Relaxed structures from a DFT study of one Ta atom on free-standing monolayer 1H-MoSe2 with two Se vacancies, one in each face and as close as they can be

They can include metastable forms and reference structures, such as a clean host or a free molecule. Learned potentials proposed many of the starting structures, and made any amorphous part.

A slab (Mo27Se52Ta, net moment 3 μB), relaxed in r2SCAN+rVV10:
80
Lattice="14.8664 8.5831 0 -14.8664 8.5831 0 0 0 17" pbc="T T F"
Se 1.604 2.919 6.774
Se -11.625 8.584 6.842
Se -1.728 14.315 6.775
Se 1.618 14.356 6.842
Se -1.578 2.767 6.891
Se 4.941 2.857 6.866
Se -6.616 5.713 6.895
Se -3.296 5.681 6.893
Se -0.012 5.728 6.88
Se 3.301 5.745 6.86
Se 6.604 5.732 6.872
Se 9.898 5.726 6.88
Se -8.294 8.582 6.885
Se -4.973 8.561 6.885
Se -1.664 8.578 6.872
Se 1.652 8.6 6.87
Se 4.964 8.607 6.885
Se 8.296 8.594 6.893
Se 11.679 8.563 6.891
Se -6.623 11.433 6.87
Se -3.327 11.432 6.86
Se 9.942 11.424 6.903
Se -0.006 11.456 6.865
Se 3.286 11.472 6.885
Se 6.609 11.454 6.895
Se 4.927 14.32 6.899
Mo 1.622 1.046 8.469
Mo 0.019 3.803 8.526
Mo 3.284 3.827 8.5
Mo 6.595 3.817 8.525
Mo -11.623 6.709 8.529
Mo -8.281 6.681 8.548
Mo -4.956 6.655 8.546
Mo -1.658 6.674 8.537
Mo 1.65 6.69 8.524
Mo 4.951 6.687 8.529
Mo 8.256 6.679 8.537
Mo -9.964 9.54 8.529
Mo -6.631 9.53 8.537
Mo -3.317 9.532 8.529
Mo -0.009 9.543 8.524
Mo 6.624 9.545 8.546
Mo 3.296 9.558 8.537
Mo -4.97 12.389 8.525
Mo -1.674 12.406 8.499
Mo 1.621 12.439 8.529
Mo 4.938 12.411 8.548
Mo -3.286 15.245 8.526
Mo -0.096 15.235 8.469
Mo -3.259 3.768 8.551
Mo 13.369 9.446 8.594
Mo 9.972 9.518 8.551
Mo 8.268 12.391 8.553
Se -1.572 2.778 10.226
Se 1.645 2.856 10.187
Se 4.931 2.874 10.167
Se -6.617 5.72 10.205
Se -3.29 5.693 10.199
Se 0.003 5.725 10.18
Se 3.297 5.726 10.176
Se 6.598 5.724 10.187
Se -11.684 8.604 10.22
Se -8.301 8.595 10.194
Se -4.967 8.576 10.19
Se -1.66 8.587 10.187
Se 1.643 8.594 10.186
Se 4.955 8.594 10.19
Se 8.289 8.583 10.199
Se 11.673 8.553 10.226
Se -6.623 11.443 10.187
Se -3.312 11.446 10.176
Se 9.941 11.425 10.2
Se -0.025 11.456 10.167
Se 3.271 11.471 10.194
Se 6.603 11.451 10.205
Se -4.958 14.298 10.181
Se -1.652 14.311 10.187
Se 4.911 14.329 10.19
Se 1.572 14.397 10.22
Ta 0.272 17.007 10.188

A slab (Mo27Se52Ta, net moment 1 μB), relaxed in r2SCAN+rVV10:
80
Lattice="14.8664 8.5831 0 -14.8664 8.5831 0 0 0 17" pbc="T T F"
Se -6.613 5.714 6.04
Se 6.609 5.715 6.04
Se -8.312 8.582 6.041
Se -4.961 8.568 6.041
Se -1.655 8.555 6.043
Se 1.651 8.555 6.043
Se 4.957 8.568 6.041
Se 8.308 8.582 6.041
Se -6.612 11.433 6.03
Se -0.002 11.444 6.027
Se 6.608 11.433 6.03
Se -3.281 11.461 6.026
Se 3.277 11.461 6.026
Se -4.931 14.307 6.028
Se 4.927 14.307 6.028
Se -1.57 14.414 6.031
Se 1.566 14.413 6.031
Se -4.924 2.845 6.059
Se 4.92 2.845 6.059
Se -0.002 5.624 6.122
Se -3.293 5.666 6.057
Se 3.289 5.666 6.057
Se -11.71 8.582 6.054
Se 11.706 8.582 6.054
Se -1.579 2.7 6.152
Se 1.575 2.699 6.152
Mo -3.295 3.779 7.738
Mo 3.291 3.778 7.738
Mo -8.284 6.669 7.688
Mo -4.955 6.654 7.702
Mo -1.679 6.652 7.716
Mo 1.675 6.652 7.716
Mo 4.95 6.654 7.702
Mo 8.28 6.669 7.688
Mo -13.416 9.301 7.744
Mo 13.412 9.302 7.744
Mo -9.972 9.526 7.71
Mo -6.629 9.525 7.688
Mo -3.303 9.545 7.687
Mo -0.002 9.529 7.692
Mo 3.299 9.545 7.687
Mo 6.625 9.525 7.688
Mo 9.968 9.526 7.71
Mo -8.259 12.385 7.694
Mo -4.946 12.397 7.68
Mo -1.621 12.434 7.679
Mo 1.617 12.434 7.679
Mo 4.942 12.396 7.68
Mo 8.255 12.385 7.694
Mo -3.267 15.26 7.688
Mo 3.263 15.26 7.688
Mo -0.002 15.535 7.681
Mo -0.002 3.715 7.813
Se -6.628 5.715 9.347
Se 6.623 5.715 9.347
Se -8.293 8.573 9.348
Se -4.964 8.583 9.341
Se 4.96 8.583 9.341
Se 8.289 8.573 9.348
Se -6.598 11.434 9.341
Se 6.594 11.434 9.341
Se -3.281 11.471 9.336
Se -0.002 11.457 9.338
Se 3.276 11.471 9.336
Se -4.932 14.296 9.34
Se 4.928 14.296 9.34
Se -1.567 14.405 9.331
Se 1.563 14.405 9.331
Se -3.317 5.699 9.385
Se -0.002 5.731 9.386
Se 3.313 5.698 9.385
Se -11.664 8.537 9.374
Se 11.66 8.537 9.374
Se -1.664 8.594 9.352
Se 1.66 8.594 9.352
Se -9.895 11.424 9.364
Se 9.891 11.424 9.364
Se -1.698 2.659 9.466
Se 1.694 2.659 9.466
Ta -0.001 3.75 10.974

A slab (Mo27Se52Ta, net moment 3 μB), relaxed in r2SCAN+rVV10:
80
Lattice="14.8664 8.5831 0 -14.8664 8.5831 0 0 0 17" pbc="T T F"
Se -1.624 2.81 6.844
Se 1.622 2.809 6.844
Se -11.537 8.516 6.775
Se 11.535 8.516 6.775
Se -6.592 5.717 6.87
Se -3.288 5.695 6.886
Se -0.001 5.692 6.901
Se 3.286 5.695 6.886
Se 6.589 5.717 6.87
Se -8.24 8.572 6.859
Se -4.93 8.581 6.885
Se -1.642 8.582 6.896
Se 1.64 8.582 6.896
Se 4.928 8.581 6.885
Se 8.238 8.572 6.859
Se -9.922 11.436 6.866
Se -6.6 11.439 6.871
Se 6.598 11.439 6.871
Se 9.919 11.436 6.866
Se -3.275 11.473 6.892
Se -0.001 11.483 6.902
Se 3.273 11.473 6.892
Se -4.958 14.295 6.879
Se 4.956 14.295 6.879
Se -1.611 14.419 6.89
Se 1.609 14.419 6.89
Mo -0.001 3.747 8.532
Mo -3.283 3.77 8.531
Mo 3.281 3.77 8.531
Mo -11.562 6.7 8.525
Mo -8.247 6.67 8.524
Mo -4.94 6.661 8.538
Mo -1.648 6.657 8.55
Mo 1.646 6.657 8.55
Mo 4.938 6.661 8.538
Mo 8.245 6.67 8.524
Mo 11.56 6.7 8.525
Mo -13.148 9.468 8.471
Mo -9.91 9.516 8.5
Mo -6.599 9.53 8.528
Mo -3.288 9.549 8.546
Mo 3.286 9.549 8.546
Mo 6.597 9.53 8.528
Mo 9.907 9.516 8.5
Mo 13.146 9.469 8.471
Mo -8.263 12.389 8.525
Mo -4.954 12.396 8.536
Mo 4.952 12.396 8.536
Mo 8.261 12.389 8.525
Mo -1.637 12.462 8.549
Mo 1.635 12.462 8.549
Mo -0.001 9.551 8.553
Mo -0.001 15.44 8.593
Ta -0.001 0.315 10.189
Se -1.613 2.748 10.223
Se 1.61 2.748 10.223
Se -9.906 5.725 10.18
Se -6.602 5.712 10.187
Se -3.297 5.683 10.196
Se -0.001 5.675 10.192
Se 3.294 5.683 10.196
Se 6.599 5.712 10.187
Se 9.904 5.725 10.18
Se -11.569 8.582 10.188
Se -8.259 8.578 10.176
Se -4.946 8.58 10.189
Se -1.648 8.579 10.205
Se 1.646 8.579 10.205
Se 4.944 8.58 10.189
Se 8.257 8.578 10.176
Se 11.567 8.582 10.188
Se -9.911 11.419 10.168
Se -6.609 11.438 10.187
Se 6.607 11.438 10.186
Se 9.909 11.419 10.168
Se -3.288 11.474 10.198
Se -0.001 11.483 10.199
Se 3.286 11.474 10.198
Se -1.623 14.418 10.225
Se 1.621 14.418 10.225

A slab (Mo27Se52Ta, net moment 5 μB), relaxed in r2SCAN+rVV10:
80
Lattice="14.8664 8.5831 0 -14.8664 8.5831 0 0 0 17" pbc="T T F"
Se -11.279 8.446 6.672
Se 11.244 8.47 6.653
Se -1.627 2.768 6.845
Se -6.546 5.699 6.841
Se -3.274 5.698 6.844
Se 6.541 5.684 6.84
Se -0.002 5.793 6.766
Se -8.113 8.544 6.826
Se 8.081 8.529 6.818
Se -4.873 8.595 6.84
Se -1.633 8.626 6.847
Se 1.625 8.614 6.846
Se 4.858 8.561 6.839
Se -9.891 11.392 6.849
Se -6.591 11.43 6.84
Se 6.589 11.412 6.839
Se -3.254 11.53 6.849
Se 3.271 11.494 6.846
Se 5.044 14.252 6.841
Se 1.663 14.478 6.842
Se 1.595 2.664 6.861
Se 3.254 5.647 6.856
Se 9.856 5.695 6.853
Se 9.869 11.405 6.855
Se 0.002 11.545 6.851
Se -1.543 14.561 6.906
Ta -0.059 1.369 8.502
Mo 3.292 3.721 8.501
Mo -3.318 3.793 8.5
Mo 0.001 4.03 8.501
Mo 4.887 6.643 8.501
Mo -11.441 6.671 8.501
Mo -8.176 6.652 8.501
Mo -4.899 6.677 8.5
Mo -1.624 6.691 8.501
Mo 1.616 6.681 8.501
Mo 8.169 6.65 8.501
Mo 11.477 6.741 8.5
Mo -12.604 9.284 8.5
Mo -9.743 9.465 8.501
Mo -6.522 9.522 8.5
Mo 6.501 9.502 8.501
Mo 9.695 9.451 8.5
Mo 12.445 9.466 8.5
Mo -3.258 9.595 8.501
Mo -0.001 9.604 8.501
Mo 3.254 9.569 8.501
Mo -8.264 12.366 8.501
Mo -4.961 12.393 8.5
Mo 4.97 12.375 8.501
Mo 8.248 12.374 8.5
Mo -1.615 12.542 8.501
Mo 1.646 12.51 8.501
Mo 0.194 15.603 8.5
Se 1.595 2.664 10.141
Se 3.254 5.647 10.146
Se 9.856 5.695 10.148
Se 9.869 11.405 10.146
Se 0.002 11.545 10.15
Se -1.543 14.561 10.095
Se -1.628 2.768 10.157
Se -6.546 5.699 10.16
Se -3.274 5.698 10.157
Se 6.541 5.684 10.161
Se -0.002 5.793 10.235
Se -8.113 8.544 10.175
Se 8.082 8.529 10.183
Se -4.873 8.595 10.161
Se -1.633 8.626 10.154
Se 1.625 8.614 10.156
Se 4.858 8.561 10.162
Se -9.891 11.392 10.152
Se -6.591 11.43 10.161
Se 6.589 11.412 10.162
Se -3.254 11.53 10.152
Se 3.271 11.494 10.155
Se 5.044 14.252 10.16
Se 1.663 14.479 10.159
Se -11.279 8.446 10.329
Se 11.245 8.47 10.347

A slab (Mo27Se52Ta, net moment 3 μB), relaxed in r2SCAN+rVV10:
80
Lattice="14.8664 8.5831 0 -14.8664 8.5831 0 0 0 17" pbc="T T F"
Se -11.205 8.481 6.429
Se -9.786 5.654 6.663
Se 11.559 8.523 6.731
Se 1.498 14.544 6.686
Se 4.918 2.931 6.804
Se -6.524 5.704 6.814
Se 6.588 5.733 6.801
Se 9.871 5.705 6.803
Se -8.142 8.584 6.755
Se -4.91 8.557 6.837
Se -1.651 8.575 6.844
Se 1.633 8.592 6.819
Se 4.943 8.61 6.782
Se 8.266 8.585 6.796
Se -6.606 11.439 6.815
Se -3.309 11.449 6.82
Se 6.658 11.441 6.782
Se -0.038 11.489 6.784
Se 3.271 11.505 6.753
Se -1.715 14.348 6.773
Se -4.87 2.855 6.854
Se -3.241 5.646 6.899
Se 0.011 5.686 6.898
Se 3.255 5.702 6.873
Se -1.53 2.737 7.004
Se 1.569 2.535 7.329
Mo -13.488 8.517 7.496
Mo -11.459 6.64 8.228
Mo -9.841 9.567 8.339
Mo -8.238 6.666 8.408
Mo 6.607 9.55 8.441
Mo 3.294 9.598 8.428
Mo 4.969 12.425 8.399
Mo 1.603 12.507 8.387
Mo -6.575 3.802 8.473
Mo 6.6 3.823 8.467
Mo -4.914 6.656 8.51
Mo -1.629 6.692 8.54
Mo 1.64 6.718 8.532
Mo 4.951 6.717 8.459
Mo 8.236 6.679 8.458
Mo 11.511 6.662 8.468
Mo 13.159 9.236 8.5
Mo -6.581 9.528 8.473
Mo 9.919 9.511 8.468
Mo -3.298 9.553 8.492
Mo -0.002 9.591 8.465
Mo -4.971 12.396 8.473
Mo -1.668 12.444 8.469
Mo -0.269 15.422 8.455
Mo -3.241 3.736 8.561
Mo 3.342 3.86 8.605
Mo 0.025 3.946 8.716
Ta 0.631 1.249 9.48
Se -11.871 8.678 9.602
Se -9.947 5.763 10.038
Se 3.261 11.549 10.044
Se 1.594 14.484 9.96
Se -6.618 5.719 10.118
Se 6.593 5.741 10.118
Se 9.862 5.712 10.128
Se -8.297 8.569 10.073
Se 4.942 8.648 10.097
Se 8.238 8.589 10.113
Se 1.667 8.681 10.127
Se -9.872 11.398 10.137
Se -6.612 11.44 10.128
Se -3.304 11.474 10.136
Se 0.024 11.535 10.09
Se 6.589 11.462 10.092
Se -3.275 5.684 10.189
Se 3.356 5.84 10.176
Se 11.521 8.516 10.183
Se -4.943 8.582 10.152
Se -1.639 8.648 10.154
Se 9.914 11.404 10.155
Se -1.711 14.362 10.196
Se -1.538 2.607 10.275
Se -0.008 5.88 10.283
Se 1.752 3.259 10.571

A slab (Mo27Se52Ta, net moment 3 μB), relaxed in r2SCAN+rVV10:
80
Lattice="14.8664 8.5831 0 -14.8664 8.5831 0 0 0 17" pbc="T T F"
Se 1.69 3.193 6.667
Se -1.856 14.145 6.668
Se -1.511 2.834 6.835
Se 4.95 2.921 6.846
Se -9.889 5.738 6.798
Se -6.602 5.726 6.846
Se -3.278 5.708 6.843
Se 0.002 5.844 6.836
Se 6.625 5.77 6.838
Se 3.36 5.872 6.828
Se -11.742 8.645 6.845
Se -8.331 8.612 6.85
Se -5.002 8.556 6.839
Se -1.674 8.61 6.838
Se 8.362 8.616 6.845
Se 1.678 8.653 6.839
Se 5.021 8.665 6.838
Se -6.639 11.445 6.84
Se -3.395 11.374 6.822
Se -0.031 11.435 6.84
Se 3.318 11.484 6.839
Se 6.65 11.478 6.845
Se 1.594 14.325 6.848
Se -4.875 2.848 6.852
Se 9.892 5.733 6.855
Se 11.846 8.599 6.904
Mo -1.272 1.002 8.499
Ta 1.716 1.56 8.498
Mo -6.557 3.82 8.499
Mo -3.22 3.797 8.499
Mo 6.605 3.853 8.499
Mo 0.034 3.952 8.499
Mo 3.358 3.994 8.498
Mo -11.484 6.635 8.498
Mo -8.282 6.688 8.499
Mo -4.949 6.66 8.499
Mo -1.658 6.727 8.499
Mo 8.269 6.71 8.499
Mo 1.682 6.767 8.499
Mo 5.002 6.774 8.499
Mo -6.648 9.532 8.499
Mo -3.358 9.509 8.499
Mo 10.051 9.527 8.499
Mo -9.98 9.598 8.498
Mo -0.005 9.556 8.499
Mo 3.346 9.592 8.499
Mo 6.686 9.58 8.499
Mo -1.759 12.282 8.5
Mo -4.988 12.379 8.499
Mo 1.642 12.382 8.499
Mo 4.974 12.443 8.499
Mo -0.375 14.75 8.501
Mo -3.254 15.192 8.5
Mo 0.937 16.476 8.495
Se -4.875 2.849 10.145
Se 9.891 5.733 10.144
Se -8.331 8.612 10.148
Se 11.846 8.599 10.094
Se -1.51 2.834 10.162
Se 4.95 2.921 10.151
Se -9.889 5.738 10.199
Se -6.602 5.726 10.152
Se -3.279 5.708 10.155
Se 0.002 5.844 10.161
Se 6.625 5.77 10.16
Se 3.359 5.872 10.169
Se -11.743 8.644 10.15
Se -5.002 8.555 10.159
Se -1.673 8.609 10.16
Se 8.362 8.616 10.153
Se 1.679 8.652 10.16
Se 5.021 8.665 10.16
Se -6.639 11.444 10.159
Se -3.395 11.373 10.177
Se -0.03 11.434 10.159
Se 3.318 11.484 10.159
Se 6.65 11.478 10.153
Se 1.595 14.324 10.151
Se 1.69 3.192 10.33
Se -1.857 14.145 10.333
